Relaxed point defects in CsTlI4 (P21/c)

Each is one defect in a periodic cell, named by the atoms that it adds and removes. Nearby atoms may have rearranged, and its site needn't be the most stable one. Unless it was free, the lattice is the bulk crystal's, which may come from another functional.

One I vacancy (Cs8I31Tl8, charge +1), loosely relaxed in r2SCAN+rVV10:
47
Lattice="5.0416 0 8.227 9.4059 0 -8.0895 0 18.6604 0" pbc="T T T"
Tl 7.725 7.054 -6.463
Cs 7.453 11.827 -6.334
I 10.37 6.335 -5.772
Cs 10.067 2.432 -5.664
Tl 9.929 16.283 -5.543
I 10.905 13.71 -5.089
I 6.396 0.874 -4.696
I 6.593 8.492 -4.364
I 10.422 10.109 -3.7
I 9.992 17.795 -3.171
I 5.431 4.891 -2.924
I 6.57 12.339 -2.432
Tl 6.418 2.367 -2.296
Cs 6.428 16.246 -2.257
Cs 9.211 6.795 -1.652
Tl 9.203 11.579 -1.693
I 1.919 2.791 -1.579
I 9.102 2.867 -1.556
I 10.411 13.968 -0.861
I 3.161 14.005 -0.779
I 5.32 8.432 -0.672
I 13 8.697 -0.536
I 5.26 0.806 -0.281
I 12.433 0.95 -0.178
I 1.721 17.737 0.491
I 8.981 17.664 0.52
I 9.041 10.056 0.673
I 11.558 4.621 1.137
I 4.448 4.385 1.172
Cs 5.396 11.646 1.483
Tl 5.449 6.92 1.719
I 5.01 15.684 1.996
I 12.281 15.789 1.988
Cs 7.962 2.518 2.481
I 8.117 6.45 2.514
Tl 7.624 16.437 2.591
I 8.729 13.724 2.983
I 4.285 0.843 3.498
I 4.299 8.526 3.679
I 8.149 9.94 4.592
I 7.838 17.653 5.077
I 3.343 4.936 5.227
Tl 7.326 12.444 5.339
I 4.542 12.613 5.279
Tl 4.278 2.389 5.861
Cs 4.087 16.369 6.043
Cs 6.906 6.655 6.532

One I vacancy (Cs8I31Tl8, charge -1), relaxed in r2SCAN+rVV10:
47
Lattice="5.0416 0 8.227 9.4059 0 -8.0895 0 18.6604 0" pbc="T T T"
Tl 7.611 6.997 -6.422
I 10.306 6.234 -5.941
Cs 10.075 2.372 -5.715
Tl 10.052 16.281 -5.659
I 11.134 13.782 -4.952
I 6.44 0.839 -4.76
I 6.884 8.674 -4.314
I 9.967 17.788 -3.257
I 5.521 4.903 -2.868
I 6.533 12.122 -2.523
Tl 6.519 2.335 -2.381
Tl 9.677 11.421 -2.224
Cs 6.567 16.02 -2.021
I 9.191 2.901 -1.626
Cs 9.072 6.838 -1.404
I 2.545 14.269 -0.996
I 5.354 8.378 -0.711
I 9.9 14.186 -0.732
I 12.655 8.447 -0.626
I 12.637 0.829 -0.288
I 5.31 0.875 -0.342
I 2.047 17.811 0.538
I 9.056 17.985 0.564
I 9.034 10.04 0.679
I 1.745 10.212 0.762
I 4.398 4.408 1.224
I 11.443 4.522 1.265
Cs 5.637 11.712 1.341
I 12.582 15.749 1.464
Cs 12.243 11.911 1.662
Tl 5.308 6.999 1.753
I 5.435 15.552 1.843
Cs 7.883 2.481 2.534
I 7.95 6.412 2.634
Tl 8.116 16.275 2.575
I 4.238 0.876 3.42
I 9.477 14.061 3.558
I 4.115 8.621 3.689
I 7.923 10.317 4.467
I 7.809 17.888 4.924
I 3.247 4.919 5.257
Cs 4.061 16.077 5.722
Tl 4.34 2.399 5.788
I 4.024 12.15 5.829
Cs 6.793 7.006 6.442
I 6.982 3.061 6.55
Tl 6.734 11.692 6.572

One I vacancy (Cs8I31Tl8, atomic moments summing to 0.6 μB), relaxed in r2SCAN+rVV10:
47
Lattice="5.0416 0 8.227 9.4059 0 -8.0895 0 18.6604 0" pbc="T T T"
Tl 7.609 6.976 -6.467
I 7.4 15.794 -6.321
I 10.277 6.27 -5.85
Cs 10.216 2.377 -5.715
Tl 10.072 16.202 -5.531
I 11.003 13.591 -5.054
I 6.491 0.915 -4.739
I 6.777 8.654 -4.407
I 10.116 17.832 -3.239
I 5.574 4.975 -2.862
I 6.6 12.261 -2.759
Tl 6.509 2.391 -2.345
Cs 6.498 16.132 -2.269
Tl 9.387 11.767 -1.922
I 9.191 2.832 -1.544
Cs 8.991 6.75 -1.417
I 2.956 14.06 -0.997
I 10.084 14.401 -0.909
I 12.611 8.446 -0.665
I 5.379 8.489 -0.673
I 5.288 0.873 -0.346
I 12.624 0.9 -0.235
I 1.877 17.646 0.488
I 9.023 10.212 0.597
I 9.04 17.878 0.568
I 1.727 10.113 0.757
I 4.433 4.451 1.177
I 11.429 4.528 1.223
Cs 12.402 11.904 1.55
Tl 5.348 7.031 1.743
Cs 5.484 11.79 1.684
I 5.236 15.723 1.784
Cs 7.918 2.501 2.487
I 8.01 6.481 2.581
Tl 7.899 16.285 2.561
I 8.93 13.757 3.097
I 4.356 0.815 3.437
I 4.129 8.575 3.728
I 8.003 10.128 4.542
I 7.925 17.759 4.965
I 3.243 4.88 5.221
Tl 4.349 2.387 5.781
I 4.181 12.267 5.786
Cs 4.246 16.203 5.97
I 7.023 2.955 6.504
Cs 6.83 6.862 6.509
Tl 6.834 11.611 6.594

One interstitial H atom (Cs8HI32Tl8, charge +1), loosely relaxed in r2SCAN+rVV10:
49
Lattice="5.0416 0 8.227 9.4059 0 -8.0895 0 18.6604 0" pbc="T T T"
Cs 7.392 11.995 -6.264
I 7.349 15.851 -6.315
Tl 7.596 6.915 -6.243
Cs 10.146 2.38 -5.737
I 10.265 6.333 -5.625
Tl 10.044 16.247 -5.573
I 10.956 13.665 -5.022
I 6.485 0.915 -4.755
I 6.443 8.587 -4.377
I 10.274 10.053 -3.547
I 10.088 17.778 -3.213
I 5.562 4.95 -2.957
Tl 6.516 2.384 -2.357
I 6.493 12.306 -2.314
Cs 6.469 16.253 -2.267
I 2.015 2.79 -1.677
Cs 2.042 6.652 -1.733
I 9.202 2.889 -1.634
Cs 8.985 6.789 -1.572
Tl 9.137 11.639 -1.565
I 10.262 14.085 -0.852
I 3.103 14.047 -0.792
I 5.403 8.552 -0.607
I 12.833 8.577 -0.492
I 5.342 0.897 -0.31
I 12.554 0.978 -0.246
H 0.052 9.372 0.007
I 1.825 17.694 0.445
I 9.058 17.718 0.512
I 1.653 10.153 0.625
I 9.089 10.075 0.793
I 11.458 4.606 1.044
I 4.288 4.527 1.099
Cs 5.521 11.861 1.724
Tl 5.389 6.996 1.757
I 5.189 15.764 1.886
Cs 7.931 2.401 2.455
I 8.033 6.355 2.515
Tl 7.879 16.27 2.581
I 8.855 13.707 3.182
I 4.292 0.909 3.427
I 4.244 8.609 3.715
I 8.097 10.035 4.569
I 7.896 17.74 4.975
I 3.477 5.036 5.242
I 4.297 12.391 5.707
Tl 4.357 2.441 5.79
Cs 4.219 16.324 5.935
Tl 6.96 11.819 6.33

One interstitial H atom (Cs8HI32Tl8, charge -1), loosely relaxed in r2SCAN+rVV10:
49
Lattice="5.0416 0 8.227 9.4059 0 -8.0895 0 18.6604 0" pbc="T T T"
Tl 7.543 6.871 -6.425
I 7.574 15.67 -6.375
Cs 10 2.276 -5.907
Tl 10.299 16.262 -5.719
I 10.177 6.213 -5.636
I 6.392 0.84 -4.796
I 11.346 13.815 -4.845
I 6.525 8.517 -4.427
I 10.414 10.222 -3.453
I 10.079 17.799 -3.37
I 5.189 4.908 -2.988
I 12.535 4.849 -2.858
I 6.544 12.281 -2.71
Cs 6.219 16.203 -2.46
Tl 6.348 2.405 -2.417
I 9.041 3.164 -2.025
Cs 8.997 7.004 -1.641
Tl 2.122 11.608 -1.58
Tl 9.015 11.732 -1.529
Cs 1.769 6.764 -1.412
I 10.129 14.219 -0.761
I 12.614 8.384 -0.58
I 5.394 8.54 -0.642
I 3.458 13.839 -0.588
I 4.976 1.001 -0.463
I 12.429 0.672 -0.32
I 8.524 18.504 0.03
I 1.898 17.553 0.13
H 7.242 17.44 0.628
I 1.743 10.116 0.845
I 8.983 10.145 0.825
I 4.373 4.498 1.143
I 11.481 4.369 1.212
I 5.899 15.931 1.37
Tl 5.421 7.026 1.729
Cs 12.547 11.786 1.711
Cs 5.477 11.806 2.047
Tl 9.136 16.089 2.336
I 8.091 6.415 2.409
Cs 7.818 2.489 2.735
I 4.19 0.902 3.277
I 8.766 13.271 3.582
I 4.173 8.399 3.795
I 7.916 9.705 4.741
I 7.799 17.802 4.749
Cs 4.382 16.221 5.479
Tl 4.077 2.277 5.744
I 4.497 12.386 5.962
I 6.704 2.927 6.592

One interstitial H atom (Cs8HI32Tl8, atomic moments summing to 0.7 μB), relaxed in r2SCAN+rVV10:
49
Lattice="5.0416 0 8.227 9.4059 0 -8.0895 0 18.6604 0" pbc="T T T"
Cs 7.395 11.914 -6.27
I 7.316 15.831 -6.292
Tl 7.629 6.859 -6.201
Cs 10.12 2.401 -5.736
I 10.374 6.271 -5.561
Tl 10.014 16.258 -5.567
I 10.893 13.674 -5.011
I 6.48 0.892 -4.761
I 6.212 8.58 -4.452
I 10.155 10.032 -3.606
I 10.076 17.785 -3.198
I 5.577 4.945 -2.992
Tl 6.513 2.38 -2.371
I 6.476 12.365 -2.298
Cs 6.431 16.243 -2.216
I 2.031 2.832 -1.663
Cs 2.033 6.746 -1.727
I 9.192 2.885 -1.627
Cs 8.984 6.802 -1.578
Tl 9.124 11.659 -1.601
I 10.222 14.108 -0.829
I 3.08 14.156 -0.751
I 5.42 8.51 -0.587
I 12.831 8.607 -0.515
I 5.35 0.889 -0.311
I 12.574 0.901 -0.29
H 0.049 9.375 0.009
I 9.059 17.734 0.531
I 1.813 17.764 0.502
I 1.645 10.118 0.654
I 9.061 10.108 0.761
I 11.441 4.514 0.987
I 4.35 4.486 1.092
Cs 5.526 11.847 1.713
Tl 5.401 6.978 1.787
I 5.217 15.771 1.882
Cs 7.964 2.414 2.419
I 8.046 6.299 2.501
Tl 7.894 16.278 2.615
I 8.857 13.714 3.225
I 4.307 0.904 3.431
I 4.371 8.641 3.763
I 8.343 10.031 4.626
I 7.918 17.792 4.988
I 3.528 5.028 5.226
I 4.171 12.419 5.577
Tl 4.377 2.437 5.8
Cs 4.259 16.27 5.92
Tl 6.918 11.864 6.274

One Tl vacancy (Cs12I48Tl11, net moment 1 μB), relaxed in r2SCAN+rVV10:
71
Lattice="-9.4059 0 8.0895 -21.6713 0 -0.2062 0 -18.6604 0" pbc="T T T"
I -19.619 -0.862 0.17
I -5.197 -0.847 0.31
I -12.428 -0.666 0.281
I -12.717 -9.141 0.723
I -19.864 -8.495 0.654
I -5.403 -8.502 0.772
I -17.354 -14.265 0.959
I -10.196 -14.188 0.993
I -2.919 -14.211 1.108
I -16.207 -3.023 1.344
Cs -16.053 -6.968 1.43
I -9.025 -3.078 1.357
Tl -23.47 -11.737 1.525
Cs -23.524 -6.819 1.466
I -1.8 -2.952 1.52
Tl -16.361 -11.746 1.655
Tl -9.063 -11.735 1.686
Cs -9.009 -7.005 1.789
Cs -20.909 -16.273 2.028
Tl -20.813 -2.453 2.129
Tl -13.584 -2.365 2.147
Cs -6.509 -16.261 2.213
Cs -13.74 -16.226 2.225
I -20.799 -12.379 2.212
Tl -6.416 -2.458 2.228
I -6.404 -12.331 2.467
I -13.766 -12.375 2.603
I -19.693 -4.945 2.683
I -12.459 -4.837 2.843
I -5.272 -4.896 2.997
I -24.598 -17.811 3.057
I -17.313 -17.828 3.147
I -10.142 -17.81 3.203
I -17.534 -10.08 3.571
I -24.347 -10.043 3.564
I -10.16 -10.203 3.736
I -13.742 -8.463 4.434
I -20.938 -0.828 4.435
I -6.361 -8.513 4.594
I -13.728 -0.929 4.574
I -6.573 -0.908 4.585
I -25.415 -13.714 5.029
I -18.174 -13.725 5.077
I -11.004 -13.759 5.167
Tl -24.453 -16.301 5.419
Cs -24.715 -2.528 5.408
Tl -17.203 -16.306 5.508
I -24.596 -6.519 5.546
Cs -17.356 -2.532 5.516
Tl -9.995 -16.323 5.577
Cs -10.148 -2.529 5.599
I -17.668 -6.484 5.822
I -10.296 -6.503 5.769
I -21.74 -15.852 6.096
Cs -21.866 -11.957 6.188
I -14.525 -15.806 6.26
I -7.302 -15.814 6.267
I -21.207 -3.998 6.336
Tl -29.294 -6.997 6.365
Cs -7.555 -11.862 6.476
Cs -14.76 -11.829 6.46
Tl -14.963 -7.015 6.469
I -28.316 -4.415 6.728
I -13.917 -4.462 6.91
I -25.706 -10.308 7.322
I -21.759 -6.658 7.277
I -25.63 -17.836 7.424
I -18.358 -10.208 7.408
I -18.389 -17.848 7.502
I -11.206 -10.203 7.459
I -11.153 -17.866 7.589
